Relaxed structures from a DFT study of a free-standing (100) film of 6 cation layers cut from antipolar orthorhombic (Pbca) HfO2; indexed on a 10.0 × 5.2 × 5.0 Å cell, with 1 × (O replaced by 2 Cl) on each face per 26 Å² cell

They can include metastable forms, forms that only their symmetry keeps from distorting, and reference structures, such as a clean host or a free molecule. Many lattices were held, and may come from another functional. Learned potentials proposed many of the starting structures, and made any amorphous part.

A film (4 Cl, 12 Hf and 22 O atoms), relaxed in r2SCAN+rVV10:
38
Lattice="5.0416 0 0 0 5.2154 0 0 0 30.1" pbc="T T F"
Cl 5.014 1.557 7.024
Cl 2.197 3.696 7.106
O 4.623 4.331 8.07
Hf 3.871 2.774 8.876
Hf 1.136 5.048 8.909
O 2.523 1.25 9.749
O 0.012 1.373 9.911
O 2.509 3.907 10.131
O 0.031 3.866 10.409
Hf 3.779 0.157 11.171
Hf 1.319 2.407 11.243
O 3.175 1.922 12.145
O 0.647 0.631 12.164
O 3.148 4.515 12.91
O 0.663 3.217 12.995
Hf 3.809 2.767 13.902
Hf 1.283 5.011 13.894
O 5.031 1.22 14.82
O 2.505 1.34 14.819
O 2.534 3.837 15.28
O 0.008 3.957 15.278
Hf 3.756 0.166 16.205
Hf 1.23 2.41 16.196
O 4.376 1.96 17.104
O 1.891 0.662 17.189
O 4.392 4.546 17.935
O 1.864 3.256 17.954
Hf 3.72 2.77 18.856
Hf 1.26 5.02 18.928
O 5.008 1.311 19.689
O 2.529 1.27 19.968
O 5.027 3.804 20.188
O 2.516 3.927 20.35
Hf 3.903 0.129 21.189
Hf 1.168 2.403 21.223
O 0.418 0.844 22.027
Cl 2.842 1.48 22.993
Cl 0.027 3.619 23.076

A film (4 Cl, 12 Hf and 22 O atoms), relaxed in r2SCAN+rVV10:
38
Lattice="5.0416 0 0 0 5.2154 0 0 0 30.2" pbc="T T F"
Cl 5.021 3.857 6.995
Cl 2.697 0.885 7.108
O 2.296 3.419 8.421
Hf 3.91 2.515 8.707
Hf 1.441 4.987 9.148
O 0.113 1.27 9.853
O 2.66 1.259 9.979
O 4.912 3.833 10.103
O 2.319 4.153 10.807
Hf 1.306 2.443 11.288
Hf 3.847 0.188 11.396
O 0.643 0.702 12.29
O 3.152 1.962 12.292
O 0.612 3.309 12.997
O 3.235 4.614 13.185
Hf 3.82 2.797 14.039
Hf 1.302 5.041 14.018
O 0.013 1.253 14.941
O 2.511 1.374 14.962
O 2.536 3.853 15.431
O 0.039 3.972 15.389
Hf 3.772 0.183 16.319
Hf 1.244 2.428 16.343
O 4.386 1.976 17.23
O 1.912 0.678 17.323
O 4.412 4.561 18.05
O 1.876 3.27 18.099
Hf 3.736 2.791 18.984
Hf 1.275 5.042 19.06
O 5.021 1.331 19.816
O 2.545 1.292 20.099
O 5.04 3.826 20.315
O 2.533 3.95 20.482
Hf 3.917 0.151 21.319
Hf 1.183 2.426 21.35
O 0.434 0.867 22.155
Cl 2.858 1.506 23.121
Cl 0.046 3.642 23.205

A film (4 Cl, 12 Hf and 22 O atoms), relaxed in r2SCAN+rVV10:
38
Lattice="5.0416 0 0 0 5.2154 0 0 0 30.4" pbc="T T F"
Cl 2.485 3.966 7.014
Cl 0.159 1.722 7.121
O 4.806 4.401 8.434
Hf 1.373 0.096 8.723
Hf 3.944 2.838 9.163
O 2.618 1.338 9.878
O 0.122 1.35 9.991
O 2.373 3.991 10.12
O 4.817 3.667 10.823
Hf 3.811 0.166 11.31
Hf 1.311 2.421 11.411
O 0.618 0.641 12.295
O 3.143 1.9 12.325
O 3.123 4.509 13.021
O 0.694 3.206 13.198
Hf 1.284 5.024 14.041
Hf 3.806 2.779 14.053
O 5.028 1.229 14.962
O 2.502 1.35 14.982
O 2.536 3.863 15.418
O 0.009 3.984 15.438
Hf 1.231 2.434 16.346
Hf 3.753 0.189 16.358
O 4.343 2.008 17.201
O 1.914 0.705 17.379
O 1.894 3.313 18.075
O 4.419 4.572 18.105
Hf 3.726 2.792 18.988
Hf 1.226 5.047 19.09
O 0.22 1.546 19.576
O 2.664 1.222 20.28
O 4.915 3.863 20.409
O 2.419 3.875 20.522
Hf 1.093 2.376 21.236
Hf 3.664 5.116 21.677
O 0.23 0.813 21.966
Cl 4.878 3.491 23.279
Cl 2.551 1.247 23.386
